Relaxed structures from a DFT study of these cases:
- RuO4 adsorbed on a full inhibitor layer of pyrrole (bound by pyrrole → C4H4N* + ½ H2; 4.0 per nm²) on bare Cu(111)
- the reaction RuO4 → RuO3* + O* at a full inhibitor layer of pyrrole (bound by pyrrole → C4H4N* + ½ H2; 4.0 per nm²) on bare Cu(111)
- RuO4 adsorbed on a full inhibitor layer of pyrrole (bound by pyrrole → C4H4N* + ½ H2; 4.0 per nm²), less one molecule per cell, on bare Cu(111)
- the reaction RuO4 → RuO3* + O* at a full inhibitor layer of pyrrole (bound by pyrrole → C4H4N* + ½ H2; 4.0 per nm²), less one molecule per cell, on bare Cu(111)

They can include metastable forms and reference structures, such as a clean host or a free molecule. Learned potentials proposed many of the starting structures, and made any amorphous part.

A slab (C24Cu108H24N6O4Ru), relaxed in r2SCAN+rVV10 with the first 54 atoms held:
167
Lattice="13.0813 0 0 -6.5407 11.3288 0 0 0 25" pbc="T T F"
Cu 2.907 0 6
Cu 7.267 0 6
Cu 11.628 0 6
Cu 0.727 1.259 6
Cu 5.087 1.259 6
Cu 9.448 1.259 6
Cu -1.454 2.518 6
Cu 2.907 2.518 6
Cu 7.267 2.518 6
Cu 0.727 3.776 6
Cu 5.087 3.776 6
Cu 9.448 3.776 6
Cu -1.454 5.035 6
Cu 2.907 5.035 6
Cu 7.267 5.035 6
Cu -3.634 6.294 6
Cu 0.727 6.294 6
Cu 5.087 6.294 6
Cu -1.454 7.553 6
Cu 2.907 7.553 6
Cu 7.267 7.553 6
Cu -3.634 8.811 6
Cu 0.727 8.811 6
Cu 5.087 8.811 6
Cu -5.814 10.07 6
Cu -1.453 10.07 6
Cu 2.907 10.07 6
Cu 1.454 0 8.056
Cu 5.814 0 8.056
Cu 10.174 0 8.056
Cu -0.727 1.259 8.056
Cu 3.634 1.259 8.056
Cu 7.994 1.259 8.056
Cu 1.454 2.518 8.056
Cu 5.814 2.518 8.056
Cu 10.174 2.518 8.056
Cu -0.727 3.776 8.056
Cu 3.634 3.776 8.056
Cu 7.994 3.776 8.056
Cu -2.907 5.035 8.056
Cu 1.454 5.035 8.056
Cu 5.814 5.035 8.056
Cu -0.727 6.294 8.056
Cu 3.634 6.294 8.056
Cu 7.994 6.294 8.056
Cu -2.907 7.553 8.056
Cu 1.454 7.553 8.056
Cu 5.814 7.553 8.056
Cu -5.087 8.811 8.056
Cu -0.727 8.811 8.056
Cu 3.634 8.811 8.056
Cu -2.907 10.07 8.056
Cu 1.454 10.07 8.056
Cu 5.814 10.07 8.056
Cu 4.35 2.477 10.037
Cu 6.552 3.758 10.03
Cu 4.344 5.046 10.045
Cu 2.163 1.24 10.103
Cu 6.531 1.233 10.12
Cu 0.01 2.484 10.114
Cu 8.736 2.498 10.115
Cu -2.162 3.743 10.122
Cu 2.176 3.782 10.089
Cu -0.015 5.042 10.126
Cu 8.722 5.03 10.103
Cu -2.211 6.253 10.137
Cu 6.535 6.29 10.128
Cu 0.002 7.525 10.085
Cu 4.338 7.543 10.114
Cu 8.72 7.53 10.084
Cu -2.167 8.807 10.073
Cu 2.185 8.815 10.097
Cu 6.544 8.77 10.095
Cu -4.365 10.081 10.08
Cu -0.01 10.08 10.121
Cu 4.345 10.055 10.131
Cu -2.214 11.308 10.147
Cu 6.496 11.325 10.13
Cu 8.702 0.026 10.174
Cu 10.896 1.221 10.168
Cu 2.153 6.298 10.152
Cu 5.074 3.751 11.927
Cu -1.474 7.538 12.048
Cu -3.618 8.85 12.027
Cu 7.27 10.014 12.043
Cu 5.061 1.202 12.139
Cu 2.868 2.547 12.068
Cu 7.274 2.48 12.092
Cu 0.739 3.776 12.091
Cu 9.457 3.829 12.106
Cu 7.253 4.998 12.085
Cu 2.886 5.056 12.144
Cu 5.092 6.283 12.146
Cu 5.154 8.709 12.114
Cu 0.697 8.776 12.056
Cu 2.822 10.076 12.131
Cu 0.748 1.202 12.201
Cu -1.341 2.465 12.151
Cu -1.46 5.016 12.212
Cu 9.438 6.307 12.241
Cu 7.337 7.526 12.212
Cu 2.889 7.591 12.192
Cu -1.503 10.05 12.205
Cu 2.874 0.003 12.29
Cu 7.251 0.008 12.252
Cu 9.475 1.309 12.268
Cu 0.707 6.284 12.257
Cu 5.085 11.211 12.287
O 4.271 2.413 13.439
O 6.621 3.715 13.482
O 4.317 5.107 13.537
N 1.73 0.631 13.922
N 8.465 7.051 13.926
N 10.023 2.161 14.046
H -0.831 9.341 14.132
N 4.548 10.297 14.072
N 0.116 11.253 14.127
C 9.525 3.436 14.235
N 0.62 6.264 14.171
H -3.099 8.554 14.215
C 4.994 8.999 14.248
C 3.178 10.247 14.249
C 11.391 2.255 14.271
H 8.458 3.597 14.325
H -5.33 9.906 14.263
C -1.008 10.412 14.276
H 11.972 1.356 14.447
H -1.233 7.303 14.446
H 6.041 8.794 14.429
H 2.624 11.161 14.396
H 2.101 2.685 14.465
H 6.929 5.666 14.505
C 3.915 8.132 14.534
C 2.752 8.929 14.535
C -1.333 3.581 14.605
Ru 5.06 3.704 14.608
C 10.557 4.333 14.584
H 2.4 5.214 14.722
C -3.84 7.918 14.687
C -5.336 10.911 14.663
C 1.712 1.729 14.776
C 7.628 6.416 14.836
H 3.991 7.092 14.816
H 1.757 8.621 14.832
H -0.359 3.921 14.928
H -2.655 5.353 14.912
C -0.369 6.858 14.922
C 6.53 0.888 15.057
H 7.269 1.675 15.135
C 1.507 5.712 15.065
C -1.799 10.892 15.346
H -2.705 10.442 15.722
C 5.375 0.695 15.838
C -5.67 11.326 15.931
C 1.19 1.374 15.999
C -4.17 7.826 16.018
C 7.872 6.867 16.111
O 5.056 3.802 16.272
C -0.118 6.69 16.269
C 1.089 5.955 16.36
H 5.06 1.308 16.666
H -6.074 10.705 16.716
H 1.066 2.034 16.844
H -3.721 8.383 16.826
H 7.367 6.534 17.005
H -0.734 7.045 17.081
H 1.599 5.646 17.259

A slab (C24Cu108H24N6O4Ru), relaxed in r2SCAN+rVV10 with the first 54 atoms held:
167
Lattice="13.0813 0 0 -6.5407 11.3288 0 0 0 25" pbc="T T F"
Cu 2.907 0 6
Cu 7.267 0 6
Cu 11.628 0 6
Cu 0.727 1.259 6
Cu 5.087 1.259 6
Cu 9.448 1.259 6
Cu -1.454 2.518 6
Cu 2.907 2.518 6
Cu 7.267 2.518 6
Cu 0.727 3.776 6
Cu 5.087 3.776 6
Cu 9.448 3.776 6
Cu -1.454 5.035 6
Cu 2.907 5.035 6
Cu 7.267 5.035 6
Cu -3.634 6.294 6
Cu 0.727 6.294 6
Cu 5.087 6.294 6
Cu -1.454 7.553 6
Cu 2.907 7.553 6
Cu 7.267 7.553 6
Cu -3.634 8.811 6
Cu 0.727 8.811 6
Cu 5.087 8.811 6
Cu -5.814 10.07 6
Cu -1.453 10.07 6
Cu 2.907 10.07 6
Cu 1.454 0 8.056
Cu 5.814 0 8.056
Cu 10.174 0 8.056
Cu -0.727 1.259 8.056
Cu 3.634 1.259 8.056
Cu 7.994 1.259 8.056
Cu 1.454 2.518 8.056
Cu 5.814 2.518 8.056
Cu 10.174 2.518 8.056
Cu -0.727 3.776 8.056
Cu 3.634 3.776 8.056
Cu 7.994 3.776 8.056
Cu -2.907 5.035 8.056
Cu 1.454 5.035 8.056
Cu 5.814 5.035 8.056
Cu -0.727 6.294 8.056
Cu 3.634 6.294 8.056
Cu 7.994 6.294 8.056
Cu -2.907 7.553 8.056
Cu 1.454 7.553 8.056
Cu 5.814 7.553 8.056
Cu -5.087 8.811 8.056
Cu -0.727 8.811 8.056
Cu 3.634 8.811 8.056
Cu -2.907 10.07 8.056
Cu 1.454 10.07 8.056
Cu 5.814 10.07 8.056
Cu 4.349 2.478 10.038
Cu 6.552 3.76 10.032
Cu 4.343 5.045 10.045
Cu 2.164 1.24 10.102
Cu 6.53 1.233 10.12
Cu 0.01 2.483 10.116
Cu 8.736 2.499 10.116
Cu 10.919 3.74 10.124
Cu 2.176 3.782 10.09
Cu -0.016 5.039 10.128
Cu 8.72 5.028 10.104
Cu -2.21 6.25 10.135
Cu 6.535 6.292 10.128
Cu 0.002 7.522 10.085
Cu 4.337 7.543 10.113
Cu 8.721 7.529 10.08
Cu -2.164 8.807 10.069
Cu 2.185 8.813 10.097
Cu 6.547 8.773 10.102
Cu -4.369 10.081 10.081
Cu -0.01 10.079 10.119
Cu 4.345 10.055 10.13
Cu -2.212 11.306 10.149
Cu 6.496 11.322 10.135
Cu 8.699 0.026 10.17
Cu 10.895 1.22 10.171
Cu 2.153 6.298 10.154
Cu 5.074 3.753 11.929
Cu -1.474 7.532 12.048
Cu -3.612 8.844 12.013
Cu 5.058 1.209 12.141
Cu 2.866 2.548 12.07
Cu 7.271 2.479 12.09
Cu 0.74 3.772 12.094
Cu 9.454 3.828 12.109
Cu 7.254 5.001 12.092
Cu 2.888 5.055 12.143
Cu 5.093 6.285 12.142
Cu 5.149 8.71 12.109
Cu 0.696 8.771 12.053
Cu 7.267 10.019 12.062
Cu 2.816 10.078 12.125
Cu 0.752 1.202 12.204
Cu -1.339 2.459 12.155
Cu -1.463 5.01 12.217
Cu 9.435 6.305 12.233
Cu 7.341 7.53 12.21
Cu 2.888 7.59 12.203
Cu -1.499 10.044 12.209
Cu 7.242 0.006 12.251
Cu 9.466 1.307 12.265
Cu 0.705 6.28 12.261
Cu 5.078 11.21 12.292
Cu -3.656 11.327 12.272
O 4.255 2.412 13.451
O 6.611 3.709 13.481
O 4.32 5.11 13.534
N 1.773 0.53 13.911
N 8.405 7.067 13.928
N 9.985 2.14 14.059
H -0.787 9.301 14.147
N 4.516 10.272 14.067
N 0.11 11.237 14.126
C 9.501 3.421 14.235
N 0.633 6.22 14.176
H -3.083 8.495 14.197
C 4.957 8.973 14.24
H -5.255 9.791 14.219
C 3.147 10.228 14.247
C 11.357 2.225 14.261
H 8.438 3.596 14.336
C -0.991 10.367 14.282
H 11.932 1.325 14.445
H 6.004 8.764 14.419
H 2.597 11.144 14.395
H 2.091 2.581 14.488
C 10.545 4.317 14.546
H 6.84 5.728 14.529
H -1.202 7.277 14.488
C 3.874 8.108 14.526
C 2.716 8.911 14.532
C -1.348 3.553 14.562
Ru 5.054 3.704 14.611
C -5.334 10.8 14.607
H 2.396 5.122 14.689
C -3.799 7.84 14.682
C 1.681 1.623 14.763
H 3.946 7.069 14.808
H 1.721 8.606 14.829
H -0.369 3.888 14.877
H -2.654 5.341 14.872
C 7.615 6.402 14.856
C -0.353 6.791 14.947
C 1.505 5.613 15.049
C 6.502 0.873 15.052
H 7.22 1.68 15.122
C -1.79 10.833 15.354
H -2.681 10.358 15.738
C 5.355 0.653 15.838
C 1.079 1.254 15.948
C -5.762 11.206 15.852
C -4.023 7.659 16.026
C 7.983 6.742 16.136
O 5.054 3.788 16.275
C -0.115 6.555 16.286
C 1.081 5.8 16.351
H 6.871 10.576 16.605
H 5.028 1.264 16.665
H 0.891 1.907 16.787
H -3.483 8.133 16.831
H 7.533 6.368 17.043
H -0.73 6.881 17.111
H 1.582 5.444 17.238

A slab (C24Cu108H24N6), relaxed in r2SCAN+rVV10 with the first 54 atoms held:
162
Lattice="13.0813 0 0 -6.5407 11.3288 0 0 0 25" pbc="T T F"
Cu 2.907 0 6
Cu 7.267 0 6
Cu 11.628 0 6
Cu 0.727 1.259 6
Cu 5.087 1.259 6
Cu 9.448 1.259 6
Cu -1.454 2.518 6
Cu 2.907 2.518 6
Cu 7.267 2.518 6
Cu 0.727 3.776 6
Cu 5.087 3.776 6
Cu 9.448 3.776 6
Cu -1.454 5.035 6
Cu 2.907 5.035 6
Cu 7.267 5.035 6
Cu -3.634 6.294 6
Cu 0.727 6.294 6
Cu 5.087 6.294 6
Cu -1.454 7.553 6
Cu 2.907 7.553 6
Cu 7.267 7.553 6
Cu -3.634 8.811 6
Cu 0.727 8.811 6
Cu 5.087 8.811 6
Cu -5.814 10.07 6
Cu -1.453 10.07 6
Cu 2.907 10.07 6
Cu 1.454 0 8.056
Cu 5.814 0 8.056
Cu 10.174 0 8.056
Cu -0.727 1.259 8.056
Cu 3.634 1.259 8.056
Cu 7.994 1.259 8.056
Cu 1.454 2.518 8.056
Cu 5.814 2.518 8.056
Cu 10.174 2.518 8.056
Cu -0.727 3.776 8.056
Cu 3.634 3.776 8.056
Cu 7.994 3.776 8.056
Cu -2.907 5.035 8.056
Cu 1.454 5.035 8.056
Cu 5.814 5.035 8.056
Cu -0.727 6.294 8.056
Cu 3.634 6.294 8.056
Cu 7.994 6.294 8.056
Cu -2.907 7.553 8.056
Cu 1.454 7.553 8.056
Cu 5.814 7.553 8.056
Cu -5.087 8.811 8.056
Cu -0.727 8.811 8.056
Cu 3.634 8.811 8.056
Cu -2.907 10.07 8.056
Cu 1.454 10.07 8.056
Cu 5.814 10.07 8.056
Cu -0.008 7.523 10.047
Cu 4.339 0.003 10.15
Cu 2.17 1.239 10.102
Cu 10.87 1.248 10.096
Cu 0.005 2.498 10.105
Cu 4.368 2.489 10.089
Cu 8.729 2.495 10.132
Cu 6.553 3.727 10.1
Cu -2.176 3.775 10.144
Cu 2.157 3.781 10.092
Cu -0.011 5.026 10.136
Cu 4.342 5.011 10.076
Cu 8.724 5.02 10.118
Cu -2.208 6.242 10.148
Cu 6.53 6.28 10.058
Cu 4.336 7.54 10.092
Cu 8.717 7.518 10.076
Cu -2.188 8.815 10.07
Cu 2.188 8.799 10.085
Cu 6.552 8.812 10.085
Cu -4.372 10.059 10.096
Cu -0.025 10.085 10.079
Cu 4.337 10.064 10.084
Cu 6.541 11.32 10.111
Cu 6.547 1.256 10.151
Cu 2.178 6.301 10.153
Cu 2.147 11.287 10.183
Cu 7.21 5.033 12.047
Cu -1.462 7.554 12.029
Cu 0.697 8.803 11.986
Cu 2.925 2.535 12.055
Cu 11.621 2.473 12.1
Cu 0.749 3.727 12.14
Cu 5.076 3.79 12.103
Cu 5.068 6.27 12.076
Cu 0.736 6.365 12.144
Cu 7.227 7.528 12.079
Cu -3.638 8.762 12.054
Cu 5.13 8.799 12.053
Cu 5.087 11.305 12.096
Cu 9.472 1.152 12.176
Cu 0.696 1.258 12.169
Cu 5.04 1.316 12.2
Cu 7.296 2.559 12.223
Cu 9.488 3.809 12.16
Cu 2.923 5.027 12.155
Cu 9.404 6.309 12.233
Cu 2.917 7.55 12.244
Cu -1.519 10.004 12.151
Cu 2.949 9.995 12.219
Cu 7.232 10.015 12.171
Cu -3.641 11.295 12.17
Cu 0.653 11.282 12.214
Cu -1.431 5.05 12.297
N 6.084 0.01 13.922
N 3.097 8.735 13.92
N -4.625 11.192 13.853
N 8.28 2.453 13.979
N -0.435 5.15 14.071
N 8.943 6.786 14.075
H 6.87 6.234 14.25
C 8.966 1.289 14.295
H 1.888 1.939 14.272
C 0.357 4.044 14.306
C 0.37 6.24 14.327
H 5.124 8.106 14.32
H -4.918 9.116 14.31
H -0.839 9.255 14.285
H 8.439 0.349 14.361
C 1.377 1 14.413
H 6.013 2.094 14.407
H -0.102 3.068 14.371
C 9.104 3.49 14.36
H 8.725 4.501 14.407
H -0.059 7.227 14.422
H 1.126 9.423 14.384
C -5.291 10.126 14.422
C -1.173 10.272 14.443
C 5.517 1.14 14.493
C 1.64 4.435 14.742
C 7.738 6.661 14.741
H -2.209 7.411 14.722
C 4.18 8.437 14.738
C 1.65 5.836 14.754
C 2.079 9.112 14.778
C 10.191 1.601 14.914
C 10.276 2.994 14.959
C -3.24 7.258 14.998
H 2.443 3.79 15.066
H 2.446 6.482 15.092
H 10.884 0.871 15.302
C 0.428 0.656 15.381
C 4.525 0.773 15.406
H -2.037 3.606 15.402
C 6.88 10.592 15.379
C -2.112 10.713 15.376
H -2.781 10.083 15.941
H -0.094 1.343 16.029
H 3.961 1.45 16.031
H 6.257 9.974 16.004
C 7.881 7.04 16.064
C 3.844 8.616 16.061
C 2.498 9.06 16.086
C -3.851 7.42 16.229
H 7.111 7.018 16.819
H 4.487 8.444 16.91
H 1.907 9.309 16.954
H -3.375 7.754 17.139

A slab (C24Cu108H24N6O4Ru), relaxed in r2SCAN+rVV10 with the first 54 atoms held:
167
Lattice="13.0813 0 0 -6.5407 11.3288 0 0 0 25" pbc="T T F"
Cu 2.907 0 6
Cu 7.267 0 6
Cu 11.628 0 6
Cu 0.727 1.259 6
Cu 5.087 1.259 6
Cu 9.448 1.259 6
Cu -1.454 2.518 6
Cu 2.907 2.518 6
Cu 7.267 2.518 6
Cu 0.727 3.776 6
Cu 5.087 3.776 6
Cu 9.448 3.776 6
Cu -1.454 5.035 6
Cu 2.907 5.035 6
Cu 7.267 5.035 6
Cu -3.634 6.294 6
Cu 0.727 6.294 6
Cu 5.087 6.294 6
Cu -1.454 7.553 6
Cu 2.907 7.553 6
Cu 7.267 7.553 6
Cu -3.634 8.811 6
Cu 0.727 8.811 6
Cu 5.087 8.811 6
Cu -5.814 10.07 6
Cu -1.453 10.07 6
Cu 2.907 10.07 6
Cu 1.454 0 8.056
Cu 5.814 0 8.056
Cu 10.174 0 8.056
Cu -0.727 1.259 8.056
Cu 3.634 1.259 8.056
Cu 7.994 1.259 8.056
Cu 1.454 2.518 8.056
Cu 5.814 2.518 8.056
Cu 10.174 2.518 8.056
Cu -0.727 3.776 8.056
Cu 3.634 3.776 8.056
Cu 7.994 3.776 8.056
Cu -2.907 5.035 8.056
Cu 1.454 5.035 8.056
Cu 5.814 5.035 8.056
Cu -0.727 6.294 8.056
Cu 3.634 6.294 8.056
Cu 7.994 6.294 8.056
Cu -2.907 7.553 8.056
Cu 1.454 7.553 8.056
Cu 5.814 7.553 8.056
Cu -5.087 8.811 8.056
Cu -0.727 8.811 8.056
Cu 3.634 8.811 8.056
Cu -2.907 10.07 8.056
Cu 1.454 10.07 8.056
Cu 5.814 10.07 8.056
Cu 6.555 3.772 10.041
Cu 6.522 8.815 10.048
Cu 2.168 1.224 10.108
Cu 6.545 1.255 10.105
Cu 10.866 1.272 10.121
Cu -0.003 2.473 10.128
Cu 4.359 2.461 10.058
Cu 8.719 2.501 10.131
Cu 10.904 3.742 10.122
Cu 2.179 3.751 10.066
Cu 0.003 5.037 10.116
Cu 4.348 5.043 10.073
Cu 8.72 5.046 10.134
Cu -2.189 6.25 10.084
Cu 6.521 6.272 10.076
Cu 0.018 7.531 10.077
Cu 4.328 7.537 10.11
Cu 8.723 7.532 10.094
Cu -2.191 8.791 10.094
Cu 2.203 8.827 10.143
Cu -0.009 10.075 10.116
Cu 4.318 10.083 10.101
Cu -2.214 11.299 10.124
Cu 6.525 11.318 10.095
Cu 8.702 0.001 10.218
Cu 2.168 6.285 10.162
Cu -4.353 10.018 10.155
Cu 5.108 3.723 11.949
Cu -1.407 7.481 12.021
Cu 7.275 7.552 12.018
Cu 11.605 0.016 12.078
Cu 5.072 1.192 12.133
Cu 2.92 2.464 12.078
Cu 7.242 2.557 12.123
Cu 0.752 3.755 12.073
Cu 9.451 3.83 12.137
Cu -1.45 4.989 12.139
Cu 2.914 4.987 12.115
Cu 0.707 8.793 12.07
Cu 5.002 8.883 12.071
Cu -1.547 9.967 12.139
Cu 7.192 10.04 12.098
Cu 7.234 0.044 12.221
Cu 0.755 1.205 12.209
Cu -1.353 2.481 12.207
Cu 7.274 5.083 12.151
Cu -3.605 6.299 12.202
Cu 5.023 6.292 12.207
Cu 2.838 7.546 12.228
Cu -3.66 8.722 12.244
Cu -3.649 11.277 12.22
Cu 9.401 1.302 12.267
Cu 0.694 6.243 12.278
Cu 2.875 10.103 12.324
O 5.851 7.695 13.218
O 3.731 3.505 13.54
O 6.458 3.902 13.462
N 6.047 0.324 13.844
N 1.849 0.232 13.881
N -3.589 7.422 13.927
H -0.683 9.535 14.029
N 9.756 2.022 14.092
H -1.502 7.805 14.249
H -5.171 9.476 14.194
N 3.155 10.225 14.232
C -1.194 10.48 14.205
C 11.123 1.912 14.265
C 9.451 3.356 14.262
Ru 4.825 4.815 14.297
H 11.57 0.938 14.437
H 8.421 3.67 14.389
C 1.42 7.391 14.445
H 5.206 9.61 14.445
H 2.196 2.255 14.459
C -1.394 3.18 14.526
C 10.614 4.104 14.532
H 7.461 6.939 14.482
C 2.8 7.107 14.471
H 1.007 8.385 14.55
C 0.745 6.141 14.59
H 3.626 7.793 14.606
C -5.249 10.491 14.567
C 1.709 1.329 14.712
C 5.668 1.274 14.743
H 6.058 2.277 14.668
C 1.756 5.18 14.737
N 2.978 5.756 14.671
C -2.441 7.52 14.7
H -0.376 3.359 14.83
H -2.443 5.138 14.849
H -0.305 5.992 14.788
C 8.484 7.042 14.81
H 1.658 4.121 14.905
C 4.31 9.946 14.941
H 1.226 10.881 14.871
C 2.205 10.554 15.168
C -1.964 10.737 15.349
O 5.546 5.592 15.585
C 4.775 0.746 15.674
C -5.71 10.903 15.8
C 1.091 0.955 15.892
H -2.571 10.014 15.871
C -2.709 7.228 16.016
C 8.991 6.918 16.082
C 4.078 10.082 16.296
C 2.729 10.472 16.44
H 4.326 1.29 16.49
H 6.926 10.268 16.547
H 0.884 1.6 16.734
H -1.998 7.242 16.829
H 8.422 6.644 16.958
H 4.788 9.904 17.088
H 2.199 10.675 17.358

A slab (C24Cu108H24N6), relaxed in r2SCAN+rVV10 with the first 54 atoms held:
162
Lattice="13.0813 0 0 -6.5407 11.3288 0 0 0 25" pbc="T T F"
Cu 2.907 0 6
Cu 7.267 0 6
Cu 11.628 0 6
Cu 0.727 1.259 6
Cu 5.087 1.259 6
Cu 9.448 1.259 6
Cu -1.454 2.518 6
Cu 2.907 2.518 6
Cu 7.267 2.518 6
Cu 0.727 3.776 6
Cu 5.087 3.776 6
Cu 9.448 3.776 6
Cu -1.454 5.035 6
Cu 2.907 5.035 6
Cu 7.267 5.035 6
Cu -3.634 6.294 6
Cu 0.727 6.294 6
Cu 5.087 6.294 6
Cu -1.454 7.553 6
Cu 2.907 7.553 6
Cu 7.267 7.553 6
Cu -3.634 8.811 6
Cu 0.727 8.811 6
Cu 5.087 8.811 6
Cu -5.814 10.07 6
Cu -1.453 10.07 6
Cu 2.907 10.07 6
Cu 1.454 0 8.056
Cu 5.814 0 8.056
Cu 10.174 0 8.056
Cu -0.727 1.259 8.056
Cu 3.634 1.259 8.056
Cu 7.994 1.259 8.056
Cu 1.454 2.518 8.056
Cu 5.814 2.518 8.056
Cu 10.174 2.518 8.056
Cu -0.727 3.776 8.056
Cu 3.634 3.776 8.056
Cu 7.994 3.776 8.056
Cu -2.907 5.035 8.056
Cu 1.454 5.035 8.056
Cu 5.814 5.035 8.056
Cu -0.727 6.294 8.056
Cu 3.634 6.294 8.056
Cu 7.994 6.294 8.056
Cu -2.907 7.553 8.056
Cu 1.454 7.553 8.056
Cu 5.814 7.553 8.056
Cu -5.087 8.811 8.056
Cu -0.727 8.811 8.056
Cu 3.634 8.811 8.056
Cu -2.907 10.07 8.056
Cu 1.454 10.07 8.056
Cu 5.814 10.07 8.056
Cu 6.538 3.769 10.04
Cu 6.526 6.282 10.046
Cu 13.058 0.001 10.114
Cu 2.163 1.224 10.083
Cu 6.543 1.222 10.082
Cu 10.888 1.244 10.133
Cu -0.003 2.486 10.134
Cu 4.377 2.477 10.079
Cu 8.737 2.5 10.09
Cu 10.897 3.741 10.123
Cu 2.174 3.769 10.076
Cu -0.009 5.038 10.093
Cu 4.326 5.012 10.076
Cu 8.735 5.043 10.123
Cu -2.209 6.281 10.094
Cu -4.355 7.545 10.094
Cu 0.008 7.527 10.083
Cu 4.314 7.532 10.086
Cu -2.195 8.819 10.124
Cu 2.202 8.818 10.143
Cu 6.529 8.81 10.051
Cu -0.01 10.066 10.111
Cu 4.344 10.068 10.088
Cu 2.159 6.274 10.173
Cu -4.343 10.049 10.152
Cu -2.2 11.319 10.186
Cu 2.182 11.323 10.196
Cu 2.945 2.498 12.014
Cu 7.246 2.56 11.999
Cu -1.444 7.533 12.045
Cu 7.195 7.528 12.026
Cu 5.081 8.739 12.045
Cu 0.724 3.772 12.079
Cu 5.117 3.762 12.075
Cu -1.486 5.026 12.093
Cu 7.216 5.045 12.066
Cu 5.08 6.258 12.061
Cu 0.728 8.782 12.064
Cu 7.206 10.015 12.066
Cu 5.065 11.284 12.149
Cu 7.282 0.007 12.184
Cu 0.738 1.223 12.197
Cu 5.098 1.298 12.184
Cu 9.43 1.315 12.226
Cu -1.39 2.502 12.198
Cu 9.393 3.85 12.154
Cu 2.966 4.935 12.173
Cu 0.648 6.276 12.233
Cu 9.43 6.313 12.242
Cu 2.899 7.519 12.236
Cu -3.701 8.763 12.249
Cu -1.502 10.013 12.214
Cu 2.942 10.044 12.255
Cu -3.642 11.322 12.261
N 6.405 0.189 13.924
N 1.865 0.575 13.881
N -3.854 7.427 13.941
N 9.857 2.192 13.956
H 5.518 9.049 14.092
N 3.741 10.281 14.052
H 2.501 2.605 14.246
N 2.738 5.175 14.155
C 9.297 3.404 14.318
H 8.222 3.535 14.303
H 0.817 4.261 14.322
C 1.369 5.193 14.251
C 3.143 6.486 14.317
H 7.144 6.986 14.279
H -0.486 9.452 14.303
C 11.169 2.236 14.392
H 6.358 2.274 14.391
H -5.436 9.961 14.401
C -0.898 10.452 14.387
C 5.882 1.31 14.517
H 11.753 1.323 14.452
C 0.887 6.501 14.474
H 4.188 6.719 14.471
C 2.043 7.34 14.519
H -1.834 7.873 14.452
C 1.91 1.764 14.595
C 8.097 7.242 14.729
C 4.682 9.459 14.653
C -5.346 11.002 14.69
H -0.113 6.758 14.792
C -2.826 7.684 14.829
H 2.084 8.376 14.831
H 8.622 0.028 14.865
C 10.227 4.186 15.025
C -1.675 3.445 15.073
C 2.909 10.699 15.069
C -1.849 10.912 15.311
C 4.846 0.965 15.391
H 10.033 5.151 15.471
H -0.766 3.704 15.592
C 1.279 1.611 15.814
H -2.56 10.302 15.845
C 0.82 0.275 15.874
H 4.283 1.647 16.007
C 4.454 9.363 16.007
C 8.41 7.384 16.061
C -3.285 7.67 16.126
C 3.315 10.16 16.273
H 1.192 2.364 16.583
H 5.054 8.812 16.716
H -6.259 11.132 16.68
H 7.726 7.287 16.89
H -2.695 7.842 17.014
H 2.849 10.333 17.232
